Relaxed structures: AlPt on amorphous HfSiO4

The learned potential PET-MAD made the oxide and the electrode by melting and quenching. DFT then relaxed the atoms toward forces of 0.1 eV/Å.

A periodic stack of oxide and electrode (Al39Hf19O76Pt38Si19), relaxed in r2SCAN:
191
Lattice="10.5 0 0 0 10.5 0 0 0 26.5853" pbc="T T T"
O 5.367 3.499 0.062
Si 3.801 3.933 0.135
O 7.322 5.181 0.118
O 3.443 5.527 0.051
Si 6.559 6.624 0.213
O 3.399 8.22 0.246
Si 6.979 3.601 0.303
Si 2.946 9.778 0.257
O 7.492 7.795 0.774
O 6.743 0.079 0.887
O 0.166 6.27 0.856
Si 10.435 10.241 0.936
Si 3.773 6.805 1.014
O 3.992 0.221 1.076
O 1.588 9.986 1.203
O 5.348 6.607 1.319
O 3.303 3.399 1.582
O 7.607 3.113 1.689
O 9.631 9.099 1.696
O 10.364 1.114 1.805
O 0.154 3.622 1.824
Si 5.412 0.296 1.856
Hf 7.74 9.109 2.233
O 2.95 6.741 2.381
Hf 0.384 5.357 2.632
O 5.487 1.573 2.799
Hf 9.184 2.719 2.805
O 5.556 9.458 2.793
Hf 1.516 0.877 3.07
Si 3.282 3.583 3.177
O 8.27 0.444 3.267
O 2.099 4.609 3.561
O 2.999 2.075 3.767
O 9.4 4.607 3.812
O 7.304 8.062 3.906
O 4.623 3.957 3.995
O 0.26 1.972 4.246
O 0.853 6.778 4.266
O 1.361 10.03 4.297
Hf 2.982 6.458 4.384
O 5.026 6.721 4.601
Hf 5.014 1.817 4.715
O 8.133 2.553 4.725
Si 8.017 0.901 4.802
Hf 5.26 8.912 4.768
O 3.299 8.363 4.865
O 4.071 0.114 5.173
O 6.526 0.407 5.192
Si 7.692 7.44 5.362
O 7.423 5.83 5.532
O 9.21 7.861 5.577
Si 0.138 7.103 5.717
O 9.242 0.469 5.795
Si 0.016 1.49 5.802
Hf 5.378 5.149 5.878
Hf 8.892 4.333 5.99
O 3.293 5.233 6.036
O 5.833 3.142 6.063
Hf 2.351 9.641 6.126
O 6.601 8.263 6.281
O 10.274 5.658 6.35
O 1.138 8.078 6.496
O 1.347 0.956 6.551
O 10.166 2.837 6.64
Al 6.142 2.988 7.867
Al 3.161 5.026 7.862
Al 5.99 8.475 8.077
Pt 3.647 7.544 8.311
Al 1.813 1.314 8.416
Pt 3.637 10.16 8.427
Al 10.037 2.865 8.544
Pt 5.541 5.498 8.56
Pt 6.056 0.664 8.659
Pt 8.036 4.164 8.718
Pt 3.875 2.664 8.764
Al 1.536 6.484 9.296
Pt 7.96 9.326 9.33
Al 7.753 6.735 9.417
Pt 10.243 0.529 9.568
Pt 1.513 3.953 9.551
Al 1.615 9.21 9.646
Al 7.911 1.659 9.911
Pt 10.081 7.767 10.11
Al 9.963 5.132 10.465
Al 4.754 1.147 10.635
Al 4.082 7.273 10.649
Al 6.499 4.574 10.822
Al 3.611 3.971 10.983
Al 0.386 2.16 11.319
Pt 3.458 9.694 11.318
Pt 8.515 3.438 11.662
Pt 1.997 5.972 11.671
Al 7.909 8.888 11.765
Pt 8.1 6.377 11.913
Pt 8.91 0.667 12.11
Pt 0.9 9.883 12.159
Pt 2.744 1.867 12.296
Pt 5.472 2.74 12.324
Pt 4.868 5.659 12.339
Pt 5.601 8.328 12.374
Al 0.011 7.489 12.491
Al 2.656 8.126 13.062
Al 1.636 4.024 13.247
Al 4.775 0.128 13.346
Al 7.609 2.095 13.702
Pt 10.166 2.576 13.866
Al 8.82 4.818 13.873
Al 6.61 6.91 14.131
Al 9.774 9.722 14.076
Pt 7.259 9.808 14.117
Al 1.546 0.78 14.165
Pt 1.306 6.361 14.329
Pt 6.301 4.338 14.414
Al 3.991 2.864 14.461
Pt 9.067 7.36 14.498
Al 3.855 5.901 14.703
Pt 4.211 8.588 14.954
Pt 5.85 1.401 15.276
Pt 2.209 4.159 15.722
Al 1.946 8.264 15.852
Al 10.226 3.626 16.126
Al 3.576 0.27 16.183
Al 8.214 0.205 16.285
Pt 8.338 5.208 16.286
Pt 5.669 6.351 16.423
Al 10.488 6.417 16.498
Pt 10.081 9.071 16.55
Pt 1.267 1.644 16.555
Pt 6.178 9.401 16.706
Al 7.904 7.702 16.756
Al 6.303 3.891 16.904
Pt 4.135 2.695 17.118
Pt 8.4 2.342 17.375
Al 3.709 5.142 17.469
Al 4.223 8.002 17.603
Al 6.209 1.213 17.84
Pt 1.991 6.948 17.951
Pt 1.76 9.727 17.963
Al 10.126 0.688 18.191
Pt 4.355 10.3 18.552
Al 2.655 1.533 18.701
O 9.586 4.159 19.448
O 10.199 1.186 20.093
O 9.366 6.855 20.083
Si 8.783 5.321 20.239
O 2.147 2.394 20.258
O 7.226 5.152 20.509
Hf 0.228 3.188 20.7
O 7.912 0.338 21.194
O 4.121 3.854 21.317
Si 9.415 0.807 21.492
O 6.324 2.434 21.565
Si 2.992 2.811 21.646
Si 10.092 6.838 21.567
O 9.753 5.169 21.71
O 1.161 7.087 21.76
Hf 5.999 4.37 21.883
Si 6.726 0.996 22.104
O 9.451 2.405 22.077
O 1.638 3.616 22.283
O 5.519 10.461 22.279
O 9.263 7.772 22.576
O 10.153 10.407 22.567
O 3.295 1.657 22.743
O 2.169 9.552 23.026
O 4.938 5.638 23.143
O 6.75 7.511 23.071
O 7.386 4.257 23.354
Hf 2.146 7.529 23.414
Hf 3.993 10.375 23.517
O 7.506 1.318 23.574
O 4.165 8.088 23.672
Si 5.411 6.999 23.828
Si 8.163 7.879 23.774
Hf 8.681 3.083 24.011
O 0.451 1.895 24.326
Hf 1.447 3.627 24.331
Hf 0.678 10.358 24.266
O 1.645 5.754 24.376
O 7.978 9.317 24.495
O 0.754 8.152 24.73
O 10.09 4.339 24.878
O 8.674 6.845 24.902
O 5.309 0.161 25.018
Hf 7.147 0.353 25.375
O 5.797 6.944 25.403
O 2.591 10.36 25.382
O 2.941 3.254 25.544
Hf 10.462 6.347 25.521
O 7.668 2.558 25.771
O 10.038 10.42 25.99

A periodic stack of oxide and electrode (Al39Hf19O76Pt38Si19), relaxed in r2SCAN:
191
Lattice="10.5 0 0 0 10.5 0 0 0 26.486" pbc="T T T"
O 3.85 0.108 0.05
O 8.807 8.614 0.169
O 9.085 0.976 0.299
O 5.469 6.885 0.383
O 6.11 9.343 0.562
O 1.657 8.925 0.671
Si 5.292 0.222 0.786
O 4.104 4.741 0.913
Hf 2.125 0.595 1.031
O 2.056 6.518 1.239
O 8.994 6.434 1.395
O 2.754 2.392 1.466
Si 5.644 8.049 1.483
O 0.288 4.221 1.628
Hf 2.167 4.288 1.832
Si 9.276 1.141 1.909
O 5.221 0.616 2.333
O 0.402 0.926 2.313
O 4.274 8.442 2.258
O 8.77 2.55 2.455
Hf 8.992 4.546 2.512
Hf 8.63 8.392 2.518
O 8.54 10.34 2.515
O 6.775 7.809 2.557
Hf 2.154 8.004 2.591
O 6.957 4.678 2.742
O 2.492 10.066 2.883
O 0.222 8.149 3.23
O 2.404 4.303 3.759
O 4.902 5.998 3.816
Hf 4.492 10.057 3.858
Si 6.011 4.803 4.061
Hf 1.325 0.709 4.244
O 9.611 5.22 4.226
O 2.709 7.32 4.305
O 5.317 3.355 4.381
O 8.633 8.434 4.506
O 3.29 0.919 4.761
Si 10.202 8.409 4.837
O 0.9 2.477 4.871
Si 4.135 6.875 4.962
Si 1.868 3.749 5.184
O 4.826 8.401 5.183
O 0.411 9.807 5.249
O 5.709 0.278 5.285
O 6.807 5.28 5.393
Si 10.134 5.598 5.732
Hf 4.889 2.094 5.847
O 0.033 7.184 5.808
O 1.035 4.838 6.007
O 3.048 3.209 6.21
O 3.967 5.962 6.254
Al 5.358 9.472 6.696
O 9.086 5.226 6.886
O 6.218 3.154 7.085
Hf 7.181 5 7.282
Al 2.688 2.74 7.945
Al 3.897 6.105 7.991
Pt 4.292 0.74 8.204
Pt 6.172 7.435 8.285
Pt 3.502 8.529 8.363
Pt 6.888 10.055 8.614
Al 1.896 0.32 8.75
Al 8.576 8.244 8.69
Al 5.862 2.625 8.82
Al 9.452 0.429 8.951
Pt 0.452 2.402 9.086
Pt 0.49 8.906 9.161
Pt 2.643 4.604 9.548
Al 1.909 6.941 9.7
Pt 5.433 4.864 9.788
Pt 8.338 4.171 10.019
Pt 7.661 1.577 10.23
Al 7.31 6.402 10.228
Al 0.275 4.654 10.295
Pt 3.195 2.09 10.37
Al 4.699 7.622 10.356
Al 5.31 0.481 10.568
Pt 9.704 6.826 10.614
Pt 3.09 9.712 10.815
Pt 8.551 9.449 10.933
Al 9.723 2.336 11.421
Al 0.668 8.822 11.657
Al 1.748 0.996 11.946
Pt 5.409 2.701 11.859
Al 3.797 4.753 11.873
Pt 2.947 7.26 12.105
Pt 1.569 3.499 12.18
Al 7.229 4.225 12.248
Pt 5.866 9.121 12.232
Pt 5.857 6.348 12.348
Al 7.358 0.633 12.527
Al 8.107 7.591 12.553
Al 0.693 6.26 12.72
Pt 10.096 0.289 12.822
Pt 9.571 4.319 12.982
Al 3.537 9.641 13.225
Al 3.416 2.878 13.891
Pt 5.557 4.243 14.23
Pt 2.663 5.302 14.192
Al 4.3 7.151 14.23
Pt 5.198 1.127 14.252
Pt 1.396 8.229 14.269
Pt 2.11 0.819 14.404
Al 10.435 2.231 14.439
Pt 9.373 6.831 14.549
Al 9.616 9.322 14.742
Al 6.352 9.415 14.703
Pt 8.13 1.038 14.811
Al 8.008 3.63 14.821
Al 6.978 6.292 14.868
Al 0.351 4.867 15.062
Pt 3.85 9.376 15.736
Pt 1.792 3.128 16.085
Al 6.352 2.029 16.285
Al 3.553 1.231 16.406
Al 3.858 4.862 16.447
Al 2.56 7.354 16.444
Pt 7.812 8.291 16.405
Pt 5.181 7.032 16.481
Pt 0.901 9.964 16.499
Pt 6.551 4.607 16.834
Al 8.827 5.56 16.941
Al 10.312 7.826 16.928
Al 9.032 0.012 17.074
Pt 8.82 2.777 17.108
Pt 0.945 5.669 17.239
Al 5.696 9.359 17.389
Al 0.545 1.665 17.656
Pt 4.579 2.962 17.846
Pt 7.028 0.656 18.231
Al 6.949 3.09 18.833
Si 2.972 2.174 19.203
O 1.387 1.659 19.297
O 2.984 8.753 19.989
O 3.812 1.112 20.339
O 2.777 3.333 20.397
O 6.778 3.101 20.663
O 1.643 6.329 20.846
Si 2.855 7.398 20.819
O 4.304 6.679 20.88
Hf 4.739 2.884 21.199
O 9.744 2.421 21.318
Hf 1.19 2.254 21.479
Hf 3.545 10.013 21.482
O 1.55 0.228 21.924
O 7.836 0.219 21.926
O 5.455 9.517 21.941
Hf 7.968 2.182 22.1
O 6.626 5.989 22.096
Si 1.057 5.673 22.228
Si 5.067 6.152 22.21
O 2.665 8.177 22.326
O 1.311 4.104 22.423
O 4.487 4.611 22.351
O 10.078 6.186 22.482
Si 6.945 9.557 22.608
O 5.755 1.86 22.683
O 3.227 2.378 22.686
O 7.792 8.215 22.859
Hf 8.246 6.295 23.196
O 8.162 4.059 23.426
O 2.149 6.022 23.467
O 4.544 7.054 23.5
O 0.711 1.921 23.618
O 3.457 10.357 23.646
Hf 3.152 3.946 23.833
Si 2.959 7.428 23.814
Hf 1.29 10.422 23.896
Hf 5.009 0.88 24.235
O 6.624 10.05 24.222
O 8.131 1.715 24.273
O 9.949 9.883 24.321
O 1.941 8.442 24.681
Si 8.334 3.241 24.832
O 4.291 2.583 25.043
Si 0.716 2.598 25.111
O 4.833 4.931 25.096
O 8.33 6.415 25.169
O 1.849 3.712 25.353
Hf 8.416 10.289 25.396
O 9.824 3.324 25.465
O 3.137 6.81 25.613
O 1.197 1.141 25.797
O 7.249 3.713 25.947
O 0.263 6.913 25.893
O 6.043 1.333 26.341
Si 4.357 5.921 26.279
Si 1.698 7.55 26.269
Si 9.209 7.036 26.365
Hf 5.417 3.345 26.46

A periodic stack of oxide and electrode (Al39Hf19O76Pt38Si19), relaxed in r2SCAN:
191
Lattice="10.5 0 0 0 10.5 0 0 0 27.097" pbc="T T T"
Hf 1.737 9.116 0.039
O 3.794 9.893 0.091
Si 8.9 8.78 0.234
O 1.968 2.84 0.263
O 5.635 7.761 0.38
O 8.563 10.367 0.514
Hf 7.664 4.07 0.598
O 4.352 1.704 1.015
Hf 0.347 4.258 1.049
O 1.23 0.14 1.102
O 2.769 7.766 1.248
O 7.235 2.131 1.537
O 8.625 7.842 1.497
Si 7.671 0.55 1.666
Hf 4.831 8.932 1.734
Hf 2.278 1.595 1.836
O 5.772 4.3 1.948
O 8.95 4.911 1.94
O 6.269 10.336 2.069
O 0.73 6.149 2.245
O 0.594 2.708 2.489
Si 2.098 7.012 2.551
Hf 5.386 2.461 2.729
O 3.422 10.131 2.738
O 8.673 0.485 2.995
Hf 9.15 6.602 3.022
O 3.414 2.829 3.198
O 3.281 6.106 3.189
O 5.363 7.858 3.298
O 1.542 8.349 3.412
Hf 5.276 5.681 3.506
O 7.237 6.285 3.702
Si 2.388 9.678 3.915
O 1.705 0.719 4.078
O 8.693 8.465 4.088
Hf 10.232 1.994 4.237
O 5.986 3.78 4.396
Si 8.616 10.053 4.365
O 4.932 1.337 4.542
O 8.508 2.87 4.504
O 9.726 5.813 4.836
Hf 6.741 7.923 4.974
O 7.11 10.07 5.02
O 9.745 0.294 5.215
Hf 3.058 2.221 5.15
O 3.065 9.194 5.29
Si 7.236 3.362 5.404
O 5.112 6.472 5.433
O 0.955 2.978 5.473
O 2.079 6.352 6.144
Hf 5.682 0.538 6.247
O 3.211 3.839 6.232
Si 8.817 5.819 6.177
O 7.74 4.606 6.282
Hf 3.619 7.55 6.274
O 6.759 2.157 6.378
O 7.936 7.167 6.381
O 5.515 8.83 6.467
Hf 1.409 4.649 6.693
O 3.678 1.109 6.786
O 9.936 5.556 7.369
Al 5.944 8.534 8.213
Al 3.059 1.368 8.456
Pt 3.598 3.875 8.662
Pt 3.672 7.922 8.949
Pt 7.013 0.047 9.043
Al 9.793 6.09 9.107
Al 9.4 0.754 9.165
Al 5.043 5.867 9.272
Al 8.556 8.665 9.294
Pt 0.469 8.448 9.547
Pt 1.044 4.186 9.619
Al 5.361 2.448 9.76
Al 1.936 6.468 9.934
Pt 7.31 6.621 9.907
Pt 1.208 0.76 9.98
Pt 4.376 10.494 9.983
Pt 7.783 2.224 10.48
Al 5.562 8.2 10.875
Al 3.382 4.238 11.001
Pt 8.97 4.635 11.023
Al 2.494 9.181 10.983
Al 10.269 2.41 11.208
Pt 3.824 6.625 11.647
Al 6.255 0.658 11.718
Al 10.128 9.502 11.658
Al 6.371 5.299 11.891
Pt 7.669 8.932 11.909
Al 3.336 1.175 11.961
Al 0.639 5.029 12.075
Al 9.053 6.927 12.123
Pt 5.175 3.017 12.309
Pt 1.103 7.489 12.295
Pt 0.944 0.748 12.822
Al 7.635 3.069 12.817
Pt 4.602 9.502 12.823
Pt 8.644 0.747 12.957
Pt 2.201 3.297 12.984
Al 3.847 5.067 13.646
Pt 6.301 7.112 13.603
Pt 8.685 5.197 13.833
Al 2.446 9.803 14.115
Pt 6.203 0.882 14.396
Pt 3.355 7.413 14.357
Al 0.115 3.441 14.467
Pt 0.913 5.851 14.456
Pt 10.435 8.988 14.509
Al 7.861 9.354 14.465
Al 4.325 2.496 14.712
Pt 6.047 4.435 14.739
Pt 8.311 2.684 15.146
Al 9.993 0.814 15.243
Pt 1.9 1.646 15.23
Al 5.12 9.166 15.226
Al 9.289 6.937 15.456
Al 4.935 6.296 15.939
Al 1.608 7.79 15.981
Pt 7.025 7.79 16.214
Pt 9.83 4.614 16.604
Pt 2.504 5.28 16.699
Pt 7.805 0.481 16.753
Al 5.326 0.866 16.898
Al 7.363 5.1 16.881
Al 9.554 9.178 16.973
Pt 3.601 2.61 17.073
Al 1.111 3.006 17.204
Al 2.494 0.309 17.391
Pt 4.36 9.162 17.565
Pt 0.05 0.841 17.782
Al 8.7 2.634 17.758
Pt 6.161 3.03 18.01
Pt 9.041 7.007 17.964
Al 0.732 5.988 18.203
Pt 1.272 8.628 18.174
Pt 5.649 6.586 18.324
Al 3.253 7.12 18.332
Al 6.851 9.16 18.292
Al 4.191 4.618 18.393
O 0.73 4.973 19.93
O 3.407 4.034 20.073
O 7.303 9.387 20.114
Hf 5.072 2.604 20.328
O 8.748 6.341 20.429
O 8.997 3.639 20.57
Si 9.716 5.076 20.733
O 5.542 0.759 20.916
Si 2.108 4.608 20.909
Si 6.992 0.111 21.233
O 8.085 1.318 21.305
O 6.462 3.439 21.328
Si 7.963 2.91 21.616
O 2.419 6.037 21.56
Hf 7.794 7.772 21.555
O 1.675 3.471 21.943
O 10.185 5.21 22.249
O 6.208 6.944 22.284
O 7.276 9.642 22.544
O 2.56 8.424 22.668
O 9.17 7.524 22.939
O 2.212 1.169 23.003
O 4.013 3.089 23.041
Si 2.473 6.858 22.972
O 8.309 3.341 23.14
Si 2.408 2.745 23.215
Si 10.016 6.235 23.483
O 3.895 6.317 23.631
Si 5.518 6.357 23.638
O 6.245 4.863 23.827
O 1.089 6.552 23.847
Hf 2.975 10.017 23.77
O 6.327 1.435 23.876
O 4.853 9.544 24.11
Si 7.796 4.319 24.335
O 8.966 5.451 24.508
O 1.834 3.33 24.622
Hf 6.559 10.176 24.57
Hf 5.181 2.932 24.659
O 6.029 7.197 24.908
O 1.931 9.534 25.252
O 3.958 1.411 25.407
O 7.164 3.483 25.592
O 3.993 4.038 25.895
Si 2.391 3.863 26.092
O 7.796 8.442 26.111
O 6.102 0.411 26.415
Si 6.679 7.227 26.403
O 1.48 5.084 26.664
Si 4.56 0.748 26.763
O 7.3 5.83 26.842
O 10.384 8.524 26.816
O 9.448 3.513 27.049
